Relaxed structures from a DFT study of interstitial B at the coincidence interface of Si-terminated NiSi2(111) with Ti-terminated TiN(111)

They can include metastable forms and reference structures, such as a clean host or a free molecule. Learned potentials proposed many of the starting structures, and made any amorphous part.

A periodic cell (BN36Ni35Si70Ti48), relaxed in r2SCAN with the first 45 atoms held:
190
Lattice="9.52 3.2978 0 -7.616 6.5957 0 0 0 25.4853" pbc="T T T"
N 3.16 1.16 19.832
N 0.298 1.735 19.925
N 5.089 3.35 19.925
N -3.524 4.99 19.925
N -2.553 2.259 19.969
N 7.909 2.808 19.999
N 2.236 3.923 19.963
N -0.642 4.45 19.999
N -6.387 5.575 19.963
N 4.115 6.116 19.999
N 1.256 6.656 20.042
N -1.602 7.174 19.963
Ti 4.713 1.685 20.968
Ti 1.928 2.243 20.968
Ti -4.779 6.147 20.968
Ti -0.06 0.109 21.111
Ti 3.859 4.474 21.111
Ti -1.936 5.493 21.111
Ti -0.968 2.774 21.222
Ti -3.791 3.374 21.222
Ti 6.621 3.927 21.222
Ti 0.981 4.978 21.207
Ti 2.846 7.258 21.207
Ti -0.061 7.733 21.207
Si 1.123 2.339 23.24
Si 5.199 2.334 23.24
Si -4.46 5.403 23.24
Si 2.999 5.609 23.225
Si -0.523 5.67 23.225
Si 1.291 8.69 23.225
Si -2.553 2.259 23.274
Ni 3.16 1.16 23.7
Ni -0.689 1.115 23.899
Ni -2.493 4.446 23.899
Ni 5.044 4.515 23.899
Ni 1.221 4.475 24.158
Ni 3.162 7.718 24.158
Ni -0.617 7.777 24.158
Si -0.659 3.339 24.746
Si 3.171 3.349 24.654
Si 6.956 3.378 24.746
Si -6.358 6.672 24.654
Si -2.567 6.651 24.654
Si 5.086 6.657 24.746
Si 1.256 6.656 24.872
Si 3.163 1.151 0.645
Si 5.062 4.457 0.75
Si -0.65 1.146 0.753
Si -2.545 4.448 0.753
Si 1.259 4.452 0.902
Si -0.64 7.74 0.904
Si 3.155 7.742 0.904
Ni 3.201 3.322 1.547
Ni -0.672 3.326 1.596
Ni 6.961 3.381 1.591
Ni -2.589 6.626 1.552
Ni 5.095 6.635 1.596
Ni -6.352 6.689 1.551
Ni 1.26 6.64 1.701
Si 5.076 2.227 2.348
Si 1.274 2.265 2.343
Si -4.472 5.545 2.349
Si -2.551 2.247 2.4
Si -0.668 5.535 2.367
Si 3.183 5.525 2.367
Si 1.261 8.865 2.352
Si -0.652 3.332 3.921
Si 3.196 3.319 3.89
Si 6.969 3.348 3.915
Si -2.573 6.616 3.894
Si 5.077 6.627 3.923
Si -6.353 6.664 3.891
Si 1.262 6.627 3.972
Ni -2.55 2.237 4.738
Ni 5.097 2.203 4.678
Ni 1.279 2.276 4.67
Ni -4.489 5.523 4.681
Ni -0.656 5.533 4.692
Ni 3.174 5.513 4.695
Ni 1.262 8.842 4.663
Si -0.61 1.139 5.42
Si 3.168 1.135 5.457
Si 1.256 4.447 5.505
Si 5.064 4.398 5.462
Si -2.562 4.453 5.459
Si -0.624 7.724 5.495
Si 3.143 7.718 5.479
Si -2.545 2.223 7.037
Si 1.301 2.24 7.019
Si 5.072 2.195 7.032
Si -4.464 5.532 7.024
Si 3.146 5.491 7.04
Si -0.651 5.551 7.041
Si 1.275 8.808 7.001
Ni -0.587 1.096 7.69
Ni 3.177 1.123 7.741
Ni 1.25 4.439 7.849
Ni 5.038 4.39 7.758
Ni -2.543 4.464 7.756
Ni -0.612 7.719 7.837
Ni 3.122 7.701 7.805
Si -0.657 3.29 8.491
Si 6.985 3.348 8.489
Si 5.074 6.623 8.452
Si 3.144 3.231 8.715
Si -6.223 6.606 8.669
Si 1.252 6.606 8.689
Si -2.592 6.692 8.707
Si -0.479 1.047 9.935
Si 5.046 4.403 10.069
Si -2.536 4.475 10.059
Si 1.255 4.384 10.208
Si -0.607 7.743 10.191
Si 3.129 7.683 10.151
Ni -0.735 3.208 10.74
Ni 7.09 3.443 10.743
Ni 5.06 6.601 10.675
Ni -6.271 6.49 11.015
Ni 3.151 3.371 11.067
Ni 1.236 6.579 11.073
Ni -2.425 6.654 11.064
Si 0.943 2.132 11.712
Si 5.27 2.488 11.662
Si -4.227 5.267 11.699
Si -0.634 5.346 11.683
Si 3.221 5.583 11.669
Si 6.772 5.655 11.726
Si 1.249 8.818 11.669
Si 3.196 1.13 11.768
B -1.143 1.144 12.018
Ti -0.94 2.812 13.658
Ti -3.881 3.373 13.742
Ti 6.689 3.884 13.702
Ti 0.97 5.037 13.749
Ti 2.784 7.233 13.732
Ti -0.002 7.721 13.744
Ti -0.009 0.123 13.787
Ti 3.811 4.438 13.834
Ti -1.951 5.552 13.823
Ti 4.746 1.674 13.898
Ti 1.944 2.284 13.903
Ti -4.817 6.145 13.901
N -2.253 3.896 14.92
N 5.398 5.005 14.934
N 1.552 0.655 15.023
N -1.288 1.184 14.971
N 6.365 2.251 14.964
N 3.523 2.815 15.021
N 0.617 3.386 14.955
N -5.134 4.456 14.962
N 2.538 5.581 14.961
N -0.323 6.086 14.951
N -3.21 6.629 15.014
N 1.542 8.309 14.966
Ti 3.167 1.168 16.223
Ti 0.29 1.732 16.194
Ti -2.56 2.271 16.158
Ti 7.91 2.801 16.177
Ti 5.09 3.373 16.191
Ti 2.217 3.928 16.2
Ti -0.647 4.452 16.166
Ti -3.517 4.995 16.192
Ti -6.381 5.562 16.191
Ti 4.107 6.123 16.177
Ti 1.249 6.648 16.198
Ti -1.591 7.19 16.195
N -0.04 0.062 17.457
N 4.77 1.716 17.453
N 1.877 2.279 17.453
N -0.978 2.815 17.462
N -3.821 3.352 17.46
N 6.66 3.919 17.462
N 3.804 4.484 17.459
N 0.938 5.018 17.466
N -1.904 5.537 17.456
N -4.785 6.09 17.452
N 2.829 7.208 17.465
N -0.007 7.749 17.466
Ti 1.555 0.606 18.689
Ti -1.286 1.159 18.742
Ti 6.362 2.26 18.735
Ti 3.48 2.827 18.689
Ti 0.606 3.387 18.734
Ti -2.231 3.908 18.743
Ti -5.105 4.431 18.735
Ti 5.379 5.012 18.744
Ti -3.173 6.644 18.689
Ti 2.519 5.567 18.77
Ti -0.32 6.109 18.768
Ti 1.568 8.297 18.768

A slab (N36Ni35Si70Ti48, net moment 7.3 μB), relaxed in r2SCAN with the first 45 atoms held:
189
Lattice="9.52 3.2978 0 -7.616 6.5957 0 0 0 36.29" pbc="T T F"
N 3.157 1.159 12.534
N 0.295 1.735 12.627
N 5.086 3.35 12.627
N -3.527 4.989 12.627
N -2.555 2.259 12.671
N 7.907 2.807 12.701
N 2.234 3.922 12.666
N -0.645 4.449 12.701
N -6.39 5.574 12.666
N 4.113 6.116 12.701
N 1.253 6.656 12.745
N -1.605 7.173 12.666
Ti 4.711 1.685 13.67
Ti 1.925 2.243 13.67
Ti -4.781 6.147 13.67
Ti -0.062 0.108 13.814
Ti 3.856 4.473 13.814
Ti -1.939 5.493 13.814
Ti -0.971 2.774 13.925
Ti -3.793 3.373 13.925
Ti 6.619 3.927 13.925
Ti 0.979 4.978 13.91
Ti 2.843 7.257 13.91
Ti -0.063 7.733 13.91
Si 1.121 2.339 15.942
Si 5.196 2.333 15.942
Si -4.462 5.402 15.942
Si 2.997 5.609 15.928
Si -0.526 5.669 15.928
Si 1.288 8.69 15.928
Si -2.555 2.259 15.977
Ni 3.157 1.159 16.403
Ni -0.691 1.114 16.601
Ni -2.496 4.445 16.601
Ni 5.042 4.515 16.601
Ni 1.219 4.474 16.86
Ni 3.159 7.717 16.86
Ni -0.619 7.776 16.86
Si -0.662 3.339 17.449
Si 3.169 3.348 17.356
Si 6.954 3.377 17.449
Si -6.36 6.671 17.356
Si -2.569 6.651 17.356
Si 5.083 6.656 17.449
Si 1.253 6.656 17.575
Ti -0.02 0.059 6.503
Ti 4.748 1.711 6.5
Ti 1.884 2.261 6.5
Ti -0.972 2.808 6.503
Ti -3.823 3.355 6.503
Ti 6.649 3.91 6.503
Ti 3.792 4.46 6.503
Ti 0.934 5.008 6.506
Ti -1.917 5.553 6.503
Ti -4.777 6.101 6.5
Ti 2.839 7.203 6.506
Ti -0.014 7.756 6.506
N 1.567 0.608 7.652
N -1.289 1.157 7.663
N 6.33 2.256 7.66
N 3.476 2.811 7.652
N 0.62 3.357 7.66
N -2.235 3.904 7.664
N -5.096 4.458 7.66
N 5.379 5.01 7.663
N 2.523 5.56 7.662
N -0.33 6.102 7.662
N -3.187 6.652 7.652
N 1.566 8.302 7.663
Ti 3.157 1.159 8.859
Ti 0.298 1.712 8.882
Ti -2.555 2.258 8.896
Ti 7.915 2.805 8.893
Ti 5.065 3.358 8.882
Ti 2.209 3.913 8.882
Ti -0.648 4.456 8.893
Ti -3.509 5.002 8.882
Ti -6.371 5.556 8.882
Ti 4.108 6.108 8.893
Ti 1.253 6.655 8.902
Ti -1.599 7.198 8.882
N 4.754 1.71 10.137
N 1.881 2.266 10.137
N -4.78 6.096 10.138
N -0.036 0.052 10.159
N -0.97 2.805 10.169
N -3.822 3.358 10.169
N 6.646 3.909 10.169
N 3.796 4.478 10.159
N 0.943 5.013 10.172
N -1.904 5.542 10.159
N 2.831 7.208 10.172
N -0.015 7.745 10.172
Ti 1.559 0.602 11.381
Ti 6.359 2.259 11.44
Ti 3.474 2.821 11.381
Ti 0.604 3.381 11.44
Ti -5.107 4.432 11.44
Ti -3.178 6.649 11.382
Ti -1.286 1.155 11.452
Ti -2.234 3.908 11.452
Ti 5.375 5.009 11.452
Ti 2.515 5.564 11.475
Ti -0.323 6.108 11.475
Ti 1.567 8.294 11.475
Si 3.158 1.159 18.836
Si -0.654 1.151 18.946
Si -2.546 4.457 18.946
Si 5.057 4.463 18.946
Si 1.252 4.465 19.095
Si 3.151 7.75 19.096
Si -0.643 7.751 19.095
Ni 3.187 3.332 19.739
Ni -2.591 6.641 19.74
Ni -6.356 6.693 19.74
Ni -0.673 3.333 19.787
Ni 6.956 3.388 19.788
Ni 5.093 6.647 19.787
Ni 1.253 6.654 19.906
Si 5.064 2.242 20.546
Si 1.264 2.267 20.546
Si -4.473 5.56 20.547
Si -2.555 2.257 20.597
Si -0.678 5.544 20.562
Si 3.18 5.537 20.562
Si 1.257 8.882 20.562
Si -0.66 3.344 22.117
Si 3.173 3.342 22.086
Si 6.96 3.372 22.118
Si -2.574 6.649 22.087
Si -6.357 6.675 22.087
Si 5.078 6.653 22.117
Si 1.254 6.654 22.182
Ni 5.068 2.245 22.886
Ni -2.555 2.258 22.933
Ni 1.259 2.271 22.886
Ni -0.675 5.546 22.892
Ni 3.177 5.539 22.892
Ni -4.474 5.555 22.886
Ni 1.256 8.878 22.892
Si -0.644 1.171 23.689
Si 3.155 1.159 23.672
Si 5.066 4.442 23.689
Si -2.572 4.457 23.69
Si 1.25 4.461 23.672
Si -0.648 7.752 23.672
Si 3.152 7.751 23.672
Si -2.556 2.258 25.247
Si 1.255 2.26 25.221
Si 5.062 2.254 25.221
Si 3.163 5.548 25.227
Si -4.464 5.556 25.221
Si -0.66 5.552 25.227
Si 1.254 8.862 25.227
Ni -0.644 1.163 26.017
Ni 3.156 1.158 26.002
Ni 5.062 4.447 26.018
Ni -2.563 4.459 26.018
Ni 1.251 4.458 26.002
Ni 3.155 7.75 26.002
Ni -0.648 7.753 26.002
Si -0.653 3.36 26.793
Si 3.154 3.354 26.791
Si 6.969 3.355 26.793
Si 5.057 6.649 26.794
Si -6.361 6.652 26.791
Si -2.556 6.656 26.791
Si 1.252 6.653 26.79
Si -0.646 1.155 28.38
Si 3.159 1.153 28.373
Si 5.063 4.447 28.38
Si -2.556 4.452 28.381
Si 1.254 4.451 28.373
Si -0.648 7.749 28.372
Si 3.159 7.747 28.372
Ni -0.65 3.354 29.076
Ni 3.156 3.351 29.074
Ni 6.969 3.351 29.075
Ni -6.359 6.648 29.074
Ni 1.254 6.649 29.073
Ni 5.061 6.647 29.076
Ni -2.553 6.652 29.075
Si -2.553 2.253 29.789
Si 1.255 2.252 29.789
Si 5.063 2.254 29.79
Si 3.157 5.55 29.787
Si -4.456 5.55 29.789
Si -0.649 5.553 29.787
Si 1.257 8.848 29.785

A slab (BN36Ni35Si70Ti48, net moment 5.9 μB), relaxed in r2SCAN with the first 45 atoms held:
190
Lattice="9.52 3.2978 0 -7.616 6.5957 0 0 0 36.29" pbc="T T F"
N 3.157 1.159 12.534
N 0.295 1.735 12.628
N 5.086 3.35 12.628
N -3.527 4.989 12.628
N -2.555 2.259 12.672
N 7.907 2.807 12.701
N 2.234 3.922 12.666
N -0.645 4.449 12.701
N -6.39 5.574 12.666
N 4.113 6.116 12.701
N 1.253 6.656 12.745
N -1.605 7.173 12.666
Ti 4.711 1.685 13.67
Ti 1.925 2.243 13.67
Ti -4.781 6.147 13.67
Ti -0.062 0.108 13.814
Ti 3.856 4.473 13.814
Ti -1.939 5.492 13.814
Ti -0.971 2.774 13.925
Ti -3.793 3.373 13.925
Ti 6.619 3.927 13.925
Ti 0.979 4.978 13.91
Ti 2.844 7.257 13.91
Ti -0.063 7.733 13.91
Si 1.121 2.339 15.942
Si 5.196 2.333 15.942
Si -4.462 5.402 15.942
Si 2.997 5.608 15.928
Si -0.526 5.669 15.928
Si 1.288 8.69 15.928
Si -2.555 2.259 15.977
Ni 3.157 1.159 16.403
Ni -0.691 1.114 16.601
Ni -2.496 4.445 16.601
Ni 5.042 4.515 16.601
Ni 1.219 4.474 16.86
Ni 3.159 7.717 16.86
Ni -0.619 7.776 16.86
Si -0.662 3.339 17.449
Si 3.169 3.348 17.356
Si 6.954 3.377 17.449
Si -6.36 6.671 17.356
Si -2.569 6.651 17.356
Si 5.083 6.656 17.449
Si 1.253 6.656 17.575
Si 4.239 7.674 4.521
B -3.511 4.99 5.004
Ti -0.017 0.068 6.49
Ti 4.747 1.699 6.48
Ti 1.879 2.256 6.495
Ti -0.98 2.82 6.484
Ti -3.814 3.378 6.495
Ti 6.641 3.913 6.498
Ti 3.801 4.459 6.488
Ti 0.926 5.011 6.505
Ti -1.95 5.544 6.499
Ti -4.755 6.089 6.486
Ti 2.834 7.204 6.529
Ti -0.019 7.751 6.505
N 1.554 0.615 7.646
N -1.289 1.16 7.649
N 3.476 2.811 7.637
N 6.326 2.253 7.651
N 0.615 3.36 7.651
N -2.225 3.91 7.672
N -5.1 4.458 7.707
N 5.372 4.998 7.66
N 2.529 5.546 7.657
N -0.31 6.111 7.67
N -3.177 6.656 7.66
N 1.561 8.32 7.658
Ti 3.151 1.158 8.855
Ti 0.295 1.718 8.873
Ti -2.56 2.257 8.893
Ti 7.914 2.805 8.886
Ti 5.064 3.353 8.873
Ti 2.208 3.914 8.874
Ti -0.641 4.463 8.898
Ti -3.507 5.004 8.892
Ti -6.386 5.573 8.889
Ti 4.105 6.089 8.901
Ti 1.267 6.661 8.896
Ti -1.591 7.198 8.886
N 4.754 1.705 10.135
N 1.878 2.267 10.136
N -4.782 6.1 10.139
N -0.039 0.057 10.159
N -0.973 2.81 10.166
N -3.821 3.355 10.171
N 6.644 3.909 10.168
N 3.795 4.473 10.159
N 0.946 5.013 10.173
N -1.903 5.543 10.161
N 2.835 7.211 10.174
N -0.013 7.748 10.172
Ti 1.559 0.604 11.383
Ti -1.286 1.156 11.446
Ti 6.357 2.261 11.44
Ti 3.474 2.821 11.377
Ti 0.604 3.38 11.439
Ti -5.107 4.433 11.437
Ti -3.177 6.65 11.383
Ti -2.233 3.908 11.454
Ti 5.376 5.009 11.454
Ti 2.513 5.564 11.474
Ti -0.323 6.109 11.473
Ti 1.566 8.294 11.475
Si 3.159 1.159 18.837
Si -0.652 1.153 18.947
Si -2.546 4.457 18.946
Si 5.057 4.464 18.947
Si 1.253 4.465 19.094
Si -0.641 7.751 19.095
Si 3.151 7.75 19.095
Ni 3.188 3.332 19.737
Ni -2.589 6.64 19.74
Ni -6.354 6.695 19.739
Ni -0.672 3.335 19.786
Ni 6.957 3.389 19.782
Ni 5.092 6.649 19.787
Ni 1.255 6.654 19.906
Si 5.066 2.243 20.54
Si 1.265 2.269 20.544
Si -4.471 5.561 20.545
Si -2.555 2.258 20.59
Si -0.675 5.544 20.561
Si 3.181 5.536 20.561
Si 1.259 8.884 20.556
Si -0.66 3.347 22.117
Si 3.175 3.34 22.086
Si 6.963 3.372 22.111
Si -2.569 6.647 22.087
Si -6.353 6.678 22.087
Si 5.078 6.654 22.118
Si 1.26 6.656 22.182
Ni 5.075 2.244 22.871
Ni -2.556 2.257 22.919
Ni 1.258 2.274 22.881
Ni -0.667 5.55 22.888
Ni 3.179 5.535 22.888
Ni -4.471 5.557 22.885
Ni 1.26 8.883 22.878
Si -0.644 1.174 23.684
Si 3.159 1.165 23.66
Si 5.07 4.439 23.685
Si -2.564 4.456 23.678
Si 1.254 4.462 23.681
Si -0.641 7.756 23.666
Si 3.151 7.75 23.66
Si -2.56 2.264 25.242
Si 1.253 2.266 25.228
Si 5.065 2.25 25.214
Si 3.165 5.547 25.235
Si -4.461 5.56 25.231
Si -0.654 5.559 25.236
Si 1.263 8.869 25.221
Ni -0.651 1.171 25.999
Ni 3.159 1.171 25.967
Ni 5.063 4.441 26.001
Ni -2.555 4.459 25.984
Ni 1.252 4.462 26.005
Ni -0.638 7.763 25.982
Ni 3.149 7.75 25.968
Si 3.156 3.342 26.807
Si -0.668 3.372 26.806
Si 6.971 3.36 26.793
Si -6.346 6.65 26.774
Si -2.568 6.655 26.773
Si 1.267 6.668 26.803
Si 5.057 6.67 26.776
Si 3.159 1.134 28.407
Si -0.655 1.165 28.364
Si 5.067 4.441 28.366
Si -2.576 4.476 28.416
Si 1.257 4.457 28.379
Si -0.635 7.763 28.356
Si 3.185 7.763 28.407
Ni 5.065 6.606 29.003
Ni -6.398 6.674 29.003
Ni -2.51 6.688 29
Ni -0.625 3.343 29.071
Ni 3.162 3.386 29.073
Ni 6.972 3.358 29.076
Ni 1.23 6.645 29.069
Si 1.271 2.233 29.776
Si 5.051 2.239 29.769
Si -2.566 2.282 29.767
Si -0.679 5.558 29.77
Si 3.17 5.582 29.773
Si 1.284 8.854 29.766

A slab (N36Ni35Si70Ti48, net moment 5.7 μB), relaxed in r2SCAN with the first 45 atoms held:
189
Lattice="9.52 3.2978 0 -7.616 6.5957 0 0 0 36.29" pbc="T T F"
N 3.157 1.159 12.534
N 0.295 1.735 12.628
N 5.086 3.35 12.628
N -3.527 4.989 12.628
N -2.555 2.259 12.672
N 7.907 2.807 12.701
N 2.234 3.922 12.666
N -0.645 4.449 12.701
N -6.39 5.574 12.666
N 4.113 6.116 12.701
N 1.253 6.656 12.745
N -1.605 7.173 12.666
Ti 4.711 1.685 13.67
Ti 1.925 2.243 13.67
Ti -4.781 6.147 13.67
Ti -0.062 0.108 13.814
Ti 3.856 4.473 13.814
Ti -1.939 5.492 13.814
Ti -0.971 2.774 13.925
Ti -3.793 3.373 13.925
Ti 6.619 3.927 13.925
Ti 0.979 4.978 13.91
Ti 2.844 7.257 13.91
Ti -0.063 7.733 13.91
Si 1.121 2.339 15.942
Si 5.196 2.333 15.942
Si -4.462 5.402 15.942
Si 2.997 5.608 15.928
Si -0.526 5.669 15.928
Si 1.288 8.69 15.928
Si -2.555 2.259 15.977
Ni 3.157 1.159 16.403
Ni -0.691 1.114 16.601
Ni -2.496 4.445 16.601
Ni 5.042 4.515 16.601
Ni 1.219 4.474 16.86
Ni 3.159 7.717 16.86
Ni -0.619 7.776 16.86
Si -0.662 3.339 17.449
Si 3.169 3.348 17.356
Si 6.954 3.377 17.449
Si -6.36 6.671 17.356
Si -2.569 6.651 17.356
Si 5.083 6.656 17.449
Si 1.253 6.656 17.575
Si -5.102 4.448 4.573
Ti -0.007 0.048 6.493
Ti 4.741 1.715 6.494
Ti 1.891 2.263 6.494
Ti -0.975 2.803 6.496
Ti -3.842 3.373 6.515
Ti 6.655 3.916 6.497
Ti 3.796 4.481 6.492
Ti 0.929 5.016 6.5
Ti -1.934 5.548 6.493
Ti -4.781 6.078 6.508
Ti 2.861 7.213 6.518
Ti -0.013 7.75 6.499
N 3.476 2.817 7.645
N 1.56 0.615 7.651
N -1.286 1.155 7.656
N 6.33 2.257 7.651
N 0.62 3.359 7.651
N -2.227 3.908 7.663
N -5.096 4.459 7.732
N 5.378 5.003 7.663
N 2.52 5.553 7.662
N -0.335 6.102 7.655
N -3.179 6.657 7.651
N 1.559 8.309 7.663
Ti 3.155 1.155 8.853
Ti 0.295 1.714 8.876
Ti -2.559 2.262 8.889
Ti 7.913 2.809 8.887
Ti 5.063 3.357 8.876
Ti 2.209 3.912 8.876
Ti -0.646 4.459 8.888
Ti -3.494 5.009 8.892
Ti -6.383 5.568 8.893
Ti 4.104 6.095 8.904
Ti 1.257 6.658 8.897
Ti -1.597 7.2 8.876
N 4.755 1.71 10.136
N 1.879 2.267 10.136
N -4.78 6.099 10.141
N -0.04 0.056 10.162
N -0.97 2.808 10.168
N -3.82 3.356 10.172
N 6.644 3.91 10.168
N 3.795 4.474 10.162
N 0.944 5.013 10.171
N -1.901 5.544 10.162
N 2.828 7.208 10.176
N -0.014 7.748 10.171
Ti 1.559 0.605 11.382
Ti -1.286 1.155 11.448
Ti 6.358 2.259 11.439
Ti 3.474 2.82 11.379
Ti 0.604 3.381 11.439
Ti -5.107 4.433 11.439
Ti -3.178 6.651 11.382
Ti -2.232 3.907 11.454
Ti 5.377 5.008 11.454
Ti 2.513 5.563 11.476
Ti -0.324 6.109 11.472
Ti 1.566 8.294 11.477
Si 3.159 1.158 18.836
Si -0.653 1.152 18.947
Si -2.547 4.457 18.946
Si 5.057 4.464 18.946
Si 1.252 4.465 19.094
Si 3.151 7.75 19.095
Si -0.642 7.75 19.095
Ni 3.187 3.331 19.737
Ni -2.59 6.639 19.74
Ni -6.354 6.694 19.74
Ni -0.673 3.334 19.787
Ni 6.956 3.388 19.782
Ni 5.091 6.648 19.788
Ni 1.255 6.654 19.906
Si 5.066 2.241 20.54
Si 1.264 2.268 20.545
Si -4.472 5.56 20.546
Si -2.555 2.257 20.591
Si -0.675 5.544 20.561
Si 3.181 5.535 20.561
Si 1.258 8.883 20.556
Si -0.661 3.346 22.118
Si 3.175 3.339 22.086
Si 6.962 3.371 22.112
Si -2.57 6.646 22.088
Si -6.354 6.677 22.087
Si 5.077 6.653 22.119
Si 1.259 6.655 22.183
Ni 5.074 2.242 22.871
Ni -2.557 2.255 22.919
Ni 1.257 2.273 22.881
Ni -0.669 5.548 22.889
Ni 3.178 5.533 22.889
Ni -4.472 5.555 22.886
Ni 1.259 8.882 22.877
Si -0.645 1.172 23.684
Si 3.158 1.164 23.661
Si 5.069 4.437 23.686
Si -2.566 4.455 23.678
Si 1.253 4.461 23.681
Si 3.15 7.748 23.662
Si -0.641 7.755 23.666
Si 5.064 2.248 25.215
Si -2.562 2.262 25.243
Si 1.251 2.264 25.228
Si 3.164 5.545 25.236
Si -4.462 5.558 25.232
Si -0.656 5.557 25.237
Si 1.262 8.867 25.221
Ni -0.652 1.169 25.998
Ni 3.157 1.17 25.968
Ni 5.062 4.439 26.001
Ni -2.557 4.457 25.985
Ni 1.251 4.46 26.005
Ni 3.148 7.748 25.969
Ni -0.639 7.761 25.981
Si 3.154 3.34 26.808
Si -0.669 3.37 26.807
Si 6.97 3.358 26.794
Si -6.348 6.648 26.775
Si -2.569 6.654 26.773
Si 1.265 6.666 26.804
Si 5.056 6.668 26.777
Si 3.156 1.132 28.407
Si -0.657 1.162 28.364
Si 5.065 4.438 28.366
Si -2.579 4.473 28.416
Si 1.255 4.454 28.379
Si -0.637 7.761 28.356
Si 3.183 7.761 28.407
Ni 5.063 6.603 29.005
Ni -6.4 6.672 29.004
Ni -2.513 6.685 29
Ni -0.628 3.34 29.072
Ni 3.16 3.383 29.073
Ni 6.97 3.355 29.077
Ni 1.228 6.642 29.069
Si 1.268 2.23 29.778
Si 5.049 2.236 29.771
Si -2.568 2.279 29.769
Si -0.681 5.556 29.771
Si 3.168 5.579 29.776
Si 1.283 8.852 29.767
